Relaxed structures from a DFT study of Mn on Mo's site at the 1/2⟨111⟩ 71° mixed dislocation in Mo (Im-3m)

They can include metastable forms and reference structures, such as a clean host or a free molecule. Learned potentials proposed many of the starting structures, and made any amorphous part.

The defect in the dipole's cell (MnMo608), relaxed in PBEsol with the first 417 atoms held:
609
Lattice="37.2058 0 -0.4518 1.2365 31.0146 0.4354 0 0 8.1315" pbc="T T T"
Mo 36.503 13.11 -0.17
Mo 25.064 1.937 -0.149
Mo 32.927 1.933 -0.083
Mo 28.993 4.07 -0.117
Mo 36.82 4.25 -0.085
Mo 21.181 4.267 -0.144
Mo 25.13 6.333 -0.12
Mo 32.86 6.316 -0.112
Mo 17.371 6.608 -0.111
Mo 28.992 8.49 -0.117
Mo 36.648 8.634 -0.127
Mo 21.357 8.67 -0.1
Mo 32.789 10.741 -0.128
Mo 25.204 10.775 -0.101
Mo 21.506 13.174 -0.055
Mo 13.905 9.036 0.001
Mo 17.725 11.089 -0.047
Mo 14.124 13.567 0.037
Mo 17.855 15.637 0.018
Mo 10.41 11.468 0.111
Mo 10.399 15.875 0.106
Mo 6.924 9.01 0.228
Mo 6.688 13.537 0.182
Mo 2.95 15.581 0.2
Mo 22.271 30.952 0.219
Mo 3.434 6.584 0.337
Mo 3.089 11.046 0.273
Mo 3.693 2.279 0.429
Mo 7.634 4.643 0.438
Mo 38.205 30.953 0.424
Mo 7.77 0.3 0.521
Mo 15.705 0.194 0.643
Mo 11.747 2.535 0.604
Mo 19.779 2.158 0.719
Mo 15.888 4.507 0.737
Mo 11.963 6.821 0.708
Mo 27.685 1.873 0.775
Mo 35.569 2.031 0.842
Mo 31.592 4.093 0.797
Mo 23.794 4.17 0.767
Mo 27.705 6.286 0.785
Mo 35.445 6.386 0.794
Mo 19.969 6.503 0.786
Mo 31.546 8.502 0.784
Mo 23.896 8.584 0.795
Mo 16.336 8.886 0.841
Mo 27.727 10.72 0.792
Mo 35.31 10.815 0.764
Mo 20.198 10.967 0.831
Mo 16.582 13.432 0.902
Mo 5.072 28.987 0.946
Mo 9.275 9.206 1.041
Mo 12.848 11.391 0.952
Mo 9.16 13.642 1.036
Mo 12.898 15.846 0.98
Mo 16.654 17.957 0.961
Mo 9.136 18.08 1.014
Mo 5.331 20.204 1.024
Mo 12.914 20.298 0.997
Mo 16.745 22.435 0.993
Mo 9.094 22.517 1.004
Mo 5.196 24.632 0.994
Mo 12.935 24.733 1.003
Mo 16.847 26.849 1.021
Mo 9.049 26.926 0.991
Mo 12.955 29.146 1.013
Mo 5.542 11.198 1.137
Mo 5.418 15.718 1.07
Mo 20.862 28.861 1.069
Mo 6.079 6.699 1.244
Mo 1.978 8.735 1.219
Mo 1.771 13.242 1.159
Mo 2.253 4.361 1.279
Mo 2.436 0.066 1.365
Mo 6.379 2.417 1.367
Mo 10.411 0.344 1.469
Mo 10.405 4.759 1.465
Mo 18.37 0.067 1.57
Mo 22.428 2.039 1.639
Mo 14.434 2.425 1.569
Mo 30.302 1.872 1.702
Mo 26.396 4.1 1.68
Mo 34.199 4.157 1.712
Mo 18.549 4.379 1.656
Mo 30.28 6.28 1.691
Mo 22.553 6.41 1.687
Mo 14.726 6.717 1.691
Mo 26.442 8.519 1.693
Mo 34.1 8.553 1.686
Mo 18.83 8.77 1.719
Mo 30.258 10.707 1.687
Mo 22.694 10.862 1.719
Mo 15.277 11.234 1.798
Mo 19.039 13.299 1.776
Mo 11.562 9.219 1.891
Mo 11.65 13.653 1.893
Mo 7.902 15.827 1.942
Mo 15.384 15.757 1.855
Mo 11.649 18.09 1.903
Mo 15.437 20.244 1.889
Mo 7.852 20.278 1.916
Mo 3.993 22.384 1.915
Mo 11.648 22.529 1.905
Mo 7.78 24.703 1.9
Mo 15.511 24.686 1.909
Mo 3.821 26.769 1.873
Mo 11.648 26.949 1.905
Mo 7.714 29.086 1.871
Mo 15.577 29.082 1.937
Mo 7.973 11.368 1.982
Mo 4.231 13.387 2.03
Mo 4.138 17.908 1.959
Mo 0.83 6.478 2.149
Mo 4.482 8.855 2.097
Mo 0.609 10.919 2.105
Mo 1.02 2.149 2.216
Mo 4.919 4.491 2.198
Mo 8.834 6.815 2.218
Mo 35.532 30.827 2.206
Mo 5.109 0.192 2.293
Mo 9.07 2.532 2.331
Mo 13.05 0.301 2.416
Mo 17.114 2.289 2.507
Mo 13.177 4.653 2.495
Mo 36.503 13.11 2.54
Mo 25.064 1.937 2.562
Mo 32.927 1.933 2.628
Mo 28.993 4.07 2.593
Mo 36.82 4.25 2.625
Mo 21.181 4.267 2.567
Mo 25.13 6.333 2.59
Mo 32.86 6.316 2.599
Mo 17.371 6.608 2.6
Mo 28.992 8.49 2.594
Mo 36.648 8.634 2.584
Mo 21.357 8.67 2.61
Mo 32.789 10.741 2.583
Mo 25.204 10.775 2.61
Mo 13.905 9.036 2.712
Mo 17.725 11.089 2.663
Mo 21.506 13.174 2.656
Mo 14.124 13.567 2.748
Mo 17.855 15.637 2.729
Mo 2.414 28.87 2.735
Mo 10.41 11.467 2.822
Mo 10.399 15.875 2.816
Mo 6.629 18.014 2.839
Mo 14.158 18.044 2.789
Mo 2.826 20.1 2.846
Mo 17.947 20.157 2.78
Mo 10.383 20.311 2.812
Mo 6.541 22.465 2.813
Mo 14.199 22.5 2.805
Mo 2.604 24.541 2.802
Mo 18.088 24.609 2.811
Mo 10.36 24.739 2.807
Mo 6.441 26.862 2.786
Mo 14.244 26.919 2.819
Mo 10.339 29.147 2.796
Mo 6.924 9.01 2.939
Mo 6.688 13.537 2.893
Mo 2.95 15.581 2.911
Mo 18.212 28.98 2.86
Mo 22.271 30.952 2.93
Mo 3.434 6.584 3.047
Mo 3.089 11.046 2.983
Mo 3.693 2.279 3.139
Mo 7.634 4.643 3.148
Mo 38.205 30.953 3.135
Mo 7.77 0.3 3.232
Mo 11.747 2.535 3.315
Mo 15.705 0.194 3.353
Mo 19.779 2.158 3.43
Mo 15.888 4.507 3.448
Mo 11.963 6.821 3.419
Mo 27.685 1.873 3.485
Mo 31.592 4.093 3.508
Mo 23.794 4.17 3.477
Mo 27.705 6.286 3.495
Mo 35.445 6.386 3.505
Mo 19.969 6.503 3.497
Mo 31.546 8.502 3.495
Mo 23.896 8.584 3.505
Mo 27.727 10.72 3.502
Mo 35.31 10.815 3.475
Mo 20.198 10.967 3.542
Mo 35.569 2.031 3.553
Mo 16.336 8.886 3.552
Mo 16.582 13.432 3.612
Mo 12.848 11.391 3.662
Mo 9.16 13.642 3.746
Mo 12.898 15.846 3.691
Mo 16.654 17.957 3.672
Mo 9.136 18.08 3.725
Mo 5.331 20.204 3.735
Mo 12.914 20.298 3.707
Mo 16.745 22.435 3.704
Mo 9.094 22.517 3.714
Mo 5.196 24.632 3.704
Mo 12.935 24.733 3.714
Mo 16.847 26.849 3.732
Mo 9.049 26.926 3.701
Mo 5.072 28.987 3.657
Mo 12.955 29.146 3.724
Mo 9.274 9.205 3.752
Mo 5.542 11.198 3.848
Mo 5.418 15.718 3.78
Mo 20.862 28.861 3.78
Mo 1.978 8.735 3.929
Mo 1.771 13.242 3.869
Mo 2.253 4.361 3.99
Mo 6.079 6.699 3.954
Mo 2.436 0.066 4.075
Mo 6.379 2.417 4.078
Mo 10.411 0.344 4.179
Mo 10.405 4.759 4.176
Mo 18.37 0.067 4.28
Mo 22.428 2.039 4.349
Mo 14.434 2.425 4.279
Mo 30.302 1.872 4.413
Mo 26.396 4.1 4.39
Mo 34.199 4.157 4.423
Mo 18.549 4.379 4.367
Mo 30.28 6.28 4.402
Mo 22.553 6.41 4.398
Mo 14.726 6.717 4.402
Mo 26.442 8.519 4.404
Mo 34.1 8.553 4.396
Mo 18.83 8.77 4.429
Mo 30.258 10.707 4.397
Mo 22.694 10.862 4.429
Mo 15.277 11.234 4.509
Mo 19.039 13.299 4.487
Mo 11.562 9.219 4.602
Mo 11.65 13.653 4.603
Mo 15.384 15.757 4.565
Mo 11.649 18.09 4.613
Mo 15.437 20.244 4.6
Mo 7.852 20.278 4.627
Mo 3.993 22.384 4.626
Mo 11.648 22.529 4.616
Mo 7.78 24.703 4.61
Mo 15.511 24.686 4.619
Mo 3.821 26.769 4.584
Mo 11.648 26.949 4.616
Mo 7.714 29.086 4.581
Mo 15.577 29.082 4.647
Mo 7.973 11.368 4.693
Mo 4.231 13.387 4.741
Mo 7.902 15.827 4.653
Mo 4.138 17.908 4.669
Mo 4.482 8.855 4.808
Mo 0.609 10.919 4.816
Mo 1.02 2.149 4.926
Mo 4.919 4.491 4.909
Mo 0.83 6.478 4.86
Mo 8.834 6.815 4.928
Mo 35.532 30.827 4.917
Mo 5.109 0.192 5.004
Mo 9.07 2.532 5.041
Mo 13.05 0.301 5.126
Mo 17.114 2.289 5.218
Mo 13.177 4.653 5.205
Mo 25.064 1.937 5.272
Mo 32.927 1.933 5.338
Mo 28.993 4.07 5.304
Mo 36.82 4.25 5.336
Mo 21.181 4.267 5.277
Mo 25.13 6.333 5.301
Mo 32.86 6.316 5.309
Mo 17.371 6.608 5.31
Mo 28.992 8.49 5.304
Mo 36.648 8.634 5.294
Mo 21.357 8.67 5.321
Mo 32.788 10.741 5.293
Mo 25.204 10.775 5.32
Mo 36.503 13.11 5.251
Mo 13.905 9.036 5.422
Mo 17.725 11.089 5.374
Mo 21.506 13.174 5.366
Mo 17.855 15.637 5.439
Mo 2.414 28.87 5.445
Mo 10.41 11.467 5.532
Mo 14.124 13.567 5.459
Mo 10.399 15.875 5.527
Mo 14.158 18.044 5.5
Mo 17.947 20.157 5.49
Mo 10.383 20.311 5.522
Mo 6.541 22.465 5.524
Mo 14.199 22.5 5.516
Mo 2.604 24.541 5.512
Mo 18.088 24.609 5.522
Mo 10.36 24.739 5.518
Mo 6.441 26.862 5.497
Mo 14.244 26.919 5.529
Mo 10.339 29.147 5.507
Mo 6.924 9.01 5.649
Mo 6.688 13.537 5.603
Mo 2.95 15.581 5.621
Mo 6.629 18.014 5.55
Mo 2.826 20.1 5.556
Mo 18.212 28.98 5.57
Mo 22.271 30.952 5.64
Mo 3.089 11.046 5.694
Mo 3.693 2.279 5.85
Mo 3.434 6.584 5.758
Mo 38.205 30.953 5.845
Mo 7.77 0.3 5.942
Mo 7.634 4.642 5.859
Mo 11.747 2.535 6.025
Mo 15.705 0.194 6.064
Mo 19.779 2.158 6.14
Mo 11.963 6.821 6.129
Mo 27.685 1.873 6.196
Mo 31.592 4.093 6.218
Mo 23.794 4.17 6.188
Mo 15.888 4.507 6.158
Mo 27.705 6.286 6.206
Mo 35.445 6.386 6.215
Mo 19.969 6.503 6.207
Mo 31.546 8.502 6.205
Mo 23.896 8.584 6.216
Mo 27.727 10.72 6.213
Mo 35.31 10.815 6.185
Mo 35.569 2.031 6.263
Mo 16.336 8.886 6.262
Mo 20.198 10.967 6.252
Mo 16.582 13.432 6.323
Mo 12.848 11.39 6.373
Mo 12.898 15.846 6.401
Mo 16.654 17.957 6.382
Mo 9.136 18.08 6.435
Mo 5.331 20.204 6.445
Mo 12.914 20.298 6.418
Mo 16.745 22.435 6.415
Mo 9.094 22.517 6.425
Mo 5.196 24.632 6.415
Mo 12.935 24.733 6.424
Mo 16.847 26.849 6.442
Mo 9.049 26.926 6.412
Mo 5.072 28.987 6.367
Mo 12.955 29.146 6.434
Mo 9.274 9.206 6.463
Mo 9.16 13.642 6.457
Mo 5.418 15.718 6.491
Mo 20.862 28.861 6.49
Mo 1.978 8.735 6.64
Mo 5.542 11.198 6.558
Mo 1.771 13.242 6.58
Mo 2.253 4.361 6.7
Mo 6.079 6.699 6.665
Mo 2.436 0.066 6.786
Mo 6.379 2.417 6.789
Mo 10.411 0.344 6.89
Mo 10.405 4.758 6.887
Mo 18.37 0.067 6.991
Mo 14.434 2.425 6.99
Mo 30.302 1.872 7.124
Mo 22.428 2.039 7.06
Mo 26.396 4.1 7.101
Mo 34.199 4.157 7.134
Mo 18.549 4.379 7.078
Mo 30.28 6.28 7.113
Mo 22.553 6.41 7.109
Mo 14.726 6.717 7.113
Mo 26.442 8.519 7.115
Mo 34.1 8.553 7.107
Mo 18.83 8.77 7.14
Mo 30.258 10.707 7.108
Mo 22.694 10.862 7.14
Mo 15.277 11.234 7.22
Mo 19.039 13.299 7.198
Mo 11.562 9.219 7.313
Mo 11.65 13.653 7.314
Mo 15.384 15.757 7.276
Mo 11.649 18.09 7.324
Mo 15.437 20.244 7.311
Mo 7.852 20.278 7.338
Mo 3.993 22.384 7.337
Mo 11.648 22.529 7.327
Mo 7.78 24.703 7.321
Mo 15.511 24.686 7.33
Mo 3.821 26.769 7.295
Mo 11.648 26.949 7.327
Mo 7.714 29.086 7.292
Mo 7.973 11.368 7.404
Mo 7.902 15.827 7.364
Mo 4.138 17.908 7.38
Mo 15.577 29.082 7.358
Mo 4.482 8.855 7.519
Mo 0.609 10.919 7.527
Mo 4.231 13.387 7.452
Mo 1.02 2.149 7.637
Mo 4.919 4.491 7.62
Mo 0.83 6.478 7.571
Mo 8.834 6.815 7.639
Mo 35.532 30.827 7.627
Mo 5.109 0.192 7.715
Mo 13.05 0.301 7.837
Mo 9.07 2.532 7.752
Mo 17.114 2.289 7.929
Mo 13.177 4.653 7.916
Mo 14.158 18.044 8.211
Mo 17.947 20.157 8.201
Mo 10.383 20.311 8.233
Mo 6.541 22.465 8.235
Mo 14.199 22.5 8.227
Mo 2.604 24.541 8.223
Mo 18.088 24.609 8.233
Mo 10.36 24.739 8.229
Mo 6.441 26.862 8.208
Mo 14.244 26.919 8.24
Mo 2.414 28.87 8.156
Mo 10.339 29.147 8.218
Mo 6.629 18.014 8.261
Mo 2.826 20.1 8.267
Mo 18.212 28.98 8.281
Mo 32.737 15.2 -0.157
Mo 28.993 12.93 -0.115
Mo 25.255 15.259 -0.069
Mo 21.602 17.721 0.011
Mo 25.368 19.787 -0.014
Mo 21.818 22.251 0.068
Mo 25.948 24.287 0.1
Mo 22.101 26.637 0.132
Mo 26.221 28.578 0.227
Mo 30.255 26.246 0.336
Mo 30.229 30.672 0.323
Mo 34.265 28.606 0.425
Mo 34.569 24.322 0.55
Mo 35.077 19.839 0.646
Mo 35.219 15.31 0.716
Mo 31.475 17.387 0.744
Mo 31.22 21.886 0.697
Mo 31.505 12.942 0.773
Mo 23.987 13.063 0.826
Mo 27.743 15.171 0.806
Mo 27.792 19.637 0.827
Mo 20.32 15.51 0.894
Mo 24.058 17.586 0.884
Mo 24.315 22.13 0.939
Mo 20.445 20.054 0.957
Mo 1.449 22.283 1.022
Mo 20.678 24.515 1.001
Mo 1.184 26.657 0.961
Mo 1.66 17.78 1.081
Mo 28.776 24.109 1.067
Mo 24.771 26.5 1.055
Mo 24.941 30.818 1.149
Mo 28.901 28.468 1.192
Mo 32.871 30.719 1.269
Mo 33.017 26.385 1.36
Mo 36.951 28.742 1.361
Mo 37.539 19.98 1.513
Mo 33.645 22.032 1.54
Mo 37.207 24.434 1.452
Mo 37.688 15.442 1.587
Mo 33.943 17.499 1.6
Mo 26.483 12.974 1.709
Mo 34.011 13.008 1.658
Mo 30.242 15.148 1.679
Mo 26.513 17.444 1.748
Mo 30.216 19.564 1.659
Mo 22.785 15.381 1.77
Mo 19.135 17.846 1.843
Mo 22.917 19.93 1.832
Mo 26.748 21.964 1.756
Mo 19.287 22.35 1.888
Mo 23.284 24.409 1.898
Mo 19.464 26.751 1.931
Mo 27.492 26.334 2.015
Mo 23.536 28.724 1.994
Mo 27.593 30.71 2.087
Mo 31.574 28.487 2.175
Mo 31.816 24.203 2.302
Mo 35.726 26.531 2.303
Mo 36.13 22.17 2.395
Mo 36.401 17.642 2.465
Mo 32.642 19.683 2.499
Mo 28.993 12.929 2.595
Mo 32.737 15.201 2.553
Mo 25.257 15.262 2.641
Mo 28.989 17.369 2.599
Mo 29.054 21.792 2.572
Mo 21.602 17.721 2.722
Mo 25.362 19.777 2.697
Mo 21.817 22.25 2.779
Mo 25.942 24.288 2.809
Mo 22.101 26.637 2.843
Mo 26.222 28.575 2.938
Mo 30.247 26.251 3.044
Mo 30.229 30.672 3.033
Mo 34.265 28.606 3.135
Mo 34.565 24.321 3.255
Mo 35.219 15.308 3.426
Mo 35.078 19.838 3.355
Mo 31.505 12.943 3.484
Mo 23.987 13.061 3.537
Mo 27.742 15.17 3.518
Mo 31.476 17.389 3.454
Mo 27.786 19.621 3.542
Mo 31.324 21.825 3.461
Mo 20.32 15.51 3.605
Mo 24.058 17.585 3.596
Mo 24.315 22.129 3.65
Mo 20.445 20.054 3.668
Mo 1.45 22.283 3.732
Mo 20.678 24.515 3.712
Mo 1.184 26.657 3.672
Mo 1.66 17.78 3.791
Mo 28.721 24.173 3.821
Mo 24.773 26.499 3.766
Mo 28.901 28.472 3.903
Mo 24.941 30.818 3.859
Mo 32.872 30.72 3.98
Mo 33.015 26.38 4.067
Mo 36.95 28.742 4.071
Mo 37.54 19.979 4.222
Mo 37.207 24.433 4.161
Mo 37.688 15.442 4.297
Mo 33.943 17.498 4.309
Mo 33.683 22.023 4.266
Mo 26.483 12.976 4.419
Mo 34.011 13.009 4.368
Mo 30.241 15.148 4.388
Mo 30.215 19.563 4.379
Mo 22.785 15.382 4.48
Mo 26.516 17.449 4.459
Mo 22.918 19.932 4.544
Mo 26.734 21.966 4.485
Mo 19.136 17.846 4.554
Mo 19.287 22.35 4.598
Mo 23.284 24.408 4.61
Mo 19.463 26.751 4.642
Mo 27.5 26.33 4.739
Mo 23.536 28.723 4.704
Mo 27.594 30.711 4.798
Mo 31.573 28.486 4.883
Mo 31.826 24.2 5.009
Mo 35.728 26.531 5.012
Mo 36.142 22.168 5.108
Mo 36.401 17.642 5.176
Mo 32.646 19.67 5.222
Mo 28.992 12.929 5.306
Mo 32.737 15.203 5.265
Mo 28.99 17.367 5.313
Mo 29.046 21.773 5.339
Mo 25.256 15.26 5.353
Mo 21.602 17.721 5.432
Mo 25.364 19.786 5.412
Mo 21.822 22.25 5.491
Mo 25.942 24.29 5.523
Mo 22.101 26.637 5.553
Mo 26.223 28.576 5.649
Mo 30.23 30.672 5.744
Mo 30.253 26.25 5.761
Mo 34.264 28.605 5.845
Mo 34.57 24.324 5.966
Mo 35.219 15.308 6.136
Mo 35.08 19.834 6.068
Mo 31.506 12.942 6.194
Mo 23.987 13.062 6.247
Mo 27.743 15.172 6.227
Mo 31.477 17.383 6.166
Mo 31.302 21.839 6.195
Mo 20.32 15.51 6.315
Mo 24.059 17.586 6.306
Mo 27.784 19.62 6.262
Mo 20.445 20.055 6.378
Mo 24.329 22.133 6.369
Mo 1.45 22.283 6.442
Mo 20.678 24.515 6.421
Mo 1.184 26.656 6.382
Mo 1.66 17.78 6.502
Mo 24.774 26.499 6.477
Mo 28.767 24.111 6.565
Mo 28.902 28.47 6.616
Mo 24.941 30.818 6.57
Mo 32.871 30.72 6.69
Mo 33.024 26.387 6.775
Mo 36.951 28.742 6.781
Mo 37.541 19.978 6.934
Mo 37.207 24.433 6.873
Mo 37.688 15.442 7.008
Mo 33.943 17.498 7.023
Mo 33.678 22.024 6.976
Mo 26.483 12.974 7.13
Mo 34.011 13.01 7.079
Mo 30.241 15.147 7.1
Mo 30.21 19.57 7.093
Mo 22.785 15.382 7.19
Mo 26.516 17.448 7.171
Mo 26.804 21.996 7.228
Mo 19.136 17.846 7.264
Mo 22.918 19.932 7.254
Mo 19.288 22.35 7.309
Mo 23.284 24.408 7.32
Mo 27.502 26.326 7.445
Mo 19.463 26.751 7.352
Mo 23.536 28.723 7.415
Mo 27.593 30.71 7.508
Mo 31.574 28.486 7.595
Mo 31.86 24.218 7.718
Mo 35.728 26.531 7.724
Mo 36.139 22.169 7.821
Mo 36.402 17.642 7.887
Mo 32.639 19.68 7.931
Mo 28.988 17.368 8.023
Mn 29.025 21.638 8.026
